Relaxed structures from a DFT study of Bi on Ge's site at the intrinsic stacking fault on (111) in Ge (Fd-3m)

They can include metastable forms, forms that only their symmetry keeps from distorting, and reference structures, such as a clean host or a free molecule. Many lattices were held, and may come from another functional. Learned potentials proposed many of the starting structures, and made any amorphous part.

A periodic cell with the fault and a point defect at one site (1 Bi and 191 Ge atoms, charge +1), relaxed in r2SCAN:
192
Lattice="12.0491 -6.9566 0 0 13.9131 0 0 0 26.2725" pbc="T T T"
Ge 8.032 -0.002 2.446
Ge 6.028 3.479 2.444
Ge -0.001 6.95 2.444
Ge 4.016 6.955 2.446
Ge 6.019 10.436 2.443
Ge 10.028 -3.477 2.451
Ge 4.024 0.007 2.451
Ge 2.019 3.48 2.451
Ge 10.043 3.465 2.452
Ge 8.023 6.964 2.451
Ge 2.004 10.422 2.451
Ge 12.048 6.955 2.681
Ge 8.024 -4.634 3.273
Ge 6.027 -1.162 3.27
Ge 10.04 -1.157 3.27
Ge 4.024 2.322 3.273
Ge 8.029 2.315 3.271
Ge 0 2.366 3.306
Ge 2.008 5.799 3.27
Ge 6.021 5.794 3.27
Ge 9.999 5.772 3.307
Ge 0 9.265 3.273
Ge 4.019 9.272 3.27
Ge 2.049 12.728 3.307
Ge 6.025 -1.162 5.73
Ge 10.04 -1.16 5.73
Ge 4.017 2.318 5.732
Ge 8.031 2.316 5.73
Ge 2.008 5.796 5.73
Ge 6.022 5.795 5.73
Ge -0.001 9.271 5.732
Ge 4.016 9.272 5.73
Ge 8.03 9.275 5.732
Ge -0.001 2.333 5.76
Ge 10.026 5.787 5.76
Ge 2.021 12.744 5.761
Ge 8.033 -2.319 6.547
Ge 6.025 1.156 6.547
Ge 10.039 1.158 6.547
Ge 4.015 4.637 6.546
Ge 2.009 8.115 6.546
Ge 6.024 8.113 6.547
Ge 2.011 1.16 6.551
Ge 8.019 4.629 6.563
Ge 0 4.651 6.562
Ge 10.037 8.116 6.551
Ge -0.001 11.588 6.551
Ge 4.029 11.585 6.562
Ge 8.032 -2.32 9.003
Ge 12.047 -2.314 9.014
Ge 2.008 1.158 9.006
Ge 6.023 1.157 9.003
Ge 10.039 1.158 9.003
Ge 4.014 4.637 9.003
Ge 8.026 4.633 9.014
Ge 12.047 4.635 9.006
Ge 2.007 8.115 9.003
Ge 6.023 8.114 9.003
Ge 10.038 8.115 9.006
Ge 4.02 11.589 9.014
Ge 10.04 -3.478 9.823
Ge 4.017 -0.001 9.823
Ge 8.032 -0.001 9.822
Ge 2.008 3.479 9.823
Ge 6.019 3.475 9.827
Ge 10.039 3.476 9.824
Ge -0.001 6.961 9.827
Ge 4.016 6.956 9.822
Ge 8.031 6.955 9.824
Ge 2.008 10.433 9.823
Ge 6.029 10.431 9.827
Ge -0.001 13.912 9.823
Ge 6.027 -3.478 12.3
Ge 10.041 -3.477 12.297
Ge 0 0.001 12.297
Ge 4.017 0.002 12.297
Ge 8.033 0.001 12.296
Ge 2.009 3.479 12.297
Ge 6.023 3.478 12.3
Ge 10.042 3.479 12.297
Ge 0.001 6.96 12.3
Ge 4.017 6.958 12.296
Ge 8.033 6.959 12.297
Ge 2.008 10.436 12.297
Ge 10.04 -5.796 13.12
Ge 4.015 -2.318 13.116
Ge 8.033 -2.317 13.12
Ge 2.008 1.16 13.12
Ge 6.024 1.159 13.12
Ge 10.039 1.16 13.12
Ge 0 4.638 13.116
Ge 4.015 4.639 13.12
Ge 8.032 4.639 13.116
Ge 2.009 8.117 13.12
Ge 6.024 8.116 13.12
Ge -0.001 11.595 13.12
Ge 10.042 -5.794 15.594
Ge 4.015 -2.315 15.588
Ge 8.034 -2.315 15.594
Ge 2.009 1.162 15.594
Ge 6.026 1.162 15.594
Ge 10.041 1.162 15.594
Ge 0.001 4.638 15.589
Ge 4.017 4.641 15.594
Ge 8.035 4.642 15.589
Ge 2.01 8.119 15.594
Ge 6.025 8.118 15.594
Ge 0.001 11.597 15.594
Ge 6.023 -3.473 16.406
Ge 10.043 -3.474 16.411
Ge 0.002 0.003 16.413
Ge 4.018 0.003 16.411
Ge 8.035 0.003 16.413
Ge 2.009 3.482 16.411
Ge 6.029 3.483 16.406
Ge 10.042 3.482 16.411
Ge 0.002 6.956 16.406
Ge 4.018 6.96 16.413
Ge 8.034 6.959 16.411
Ge 2.01 10.439 16.411
Ge 6.017 -3.471 18.859
Ge 10.04 -3.474 18.866
Ge 0 0.003 18.869
Ge 4.018 0.003 18.866
Ge 8.033 0.003 18.868
Ge 2.01 3.482 18.866
Ge 6.033 3.485 18.859
Ge 10.041 3.48 18.866
Ge 0.001 6.95 18.859
Ge 4.017 6.96 18.868
Ge 8.032 6.96 18.866
Ge 2.009 10.436 18.866
Ge 8.025 -4.629 19.666
Ge 2.01 -1.156 19.681
Ge 6.026 -1.155 19.683
Ge 10.041 -1.157 19.683
Ge 0.001 2.323 19.681
Ge 4.027 2.327 19.666
Ge 8.035 2.322 19.683
Ge 2.011 5.8 19.683
Ge 6.026 5.801 19.683
Ge 10.041 5.8 19.681
Ge 0.001 9.268 19.666
Ge 4.016 9.278 19.683
Ge 8.011 -4.623 22.119
Ge 2.019 -1.164 22.141
Ge 6.026 -1.154 22.141
Ge 10.038 -1.158 22.142
Ge 0 2.334 22.141
Ge 4.039 2.334 22.119
Ge 8.035 2.318 22.142
Ge 2.012 5.799 22.141
Ge 6.024 5.802 22.142
Ge 10.03 5.793 22.141
Ge 0 9.252 22.119
Ge 4.015 9.275 22.141
Ge 10.023 -5.784 22.911
Ge 2.028 1.173 22.911
Ge 0.001 11.574 22.911
Ge 4.025 -2.321 22.962
Ge 8.032 -2.313 22.964
Ge 6.029 1.162 22.964
Ge 10.04 1.158 22.964
Ge 0.001 4.649 22.962
Ge 4.02 4.643 22.964
Ge 8.026 4.636 22.962
Ge 2.011 8.115 22.964
Ge 6.021 8.119 22.964
Ge 9.85 -5.687 25.351
Ge 4.02 -2.321 25.418
Ge 8.01 -2.3 25.424
Ge 10.035 1.131 25.424
Ge 6.051 1.169 25.424
Ge 2.196 1.269 25.351
Ge 0 4.643 25.418
Ge 8.028 4.635 25.419
Ge 4.038 4.657 25.424
Ge 2.013 8.088 25.423
Ge 5.996 8.126 25.424
Ge 0 11.375 25.351
Ge 6.022 -3.477 26.258
Ge 10.023 -3.423 26.264
Bi -0.001 0 26.256
Ge 4.072 -0.011 26.264
Ge 8.033 0 26.259
Ge 10.003 3.436 26.264
Ge 2.026 3.533 26.264
Ge 6.027 3.48 26.258
Ge 7.976 6.946 26.264
Ge 0 6.955 26.258
Ge 4.016 6.957 26.259
Ge 2.046 10.393 26.264
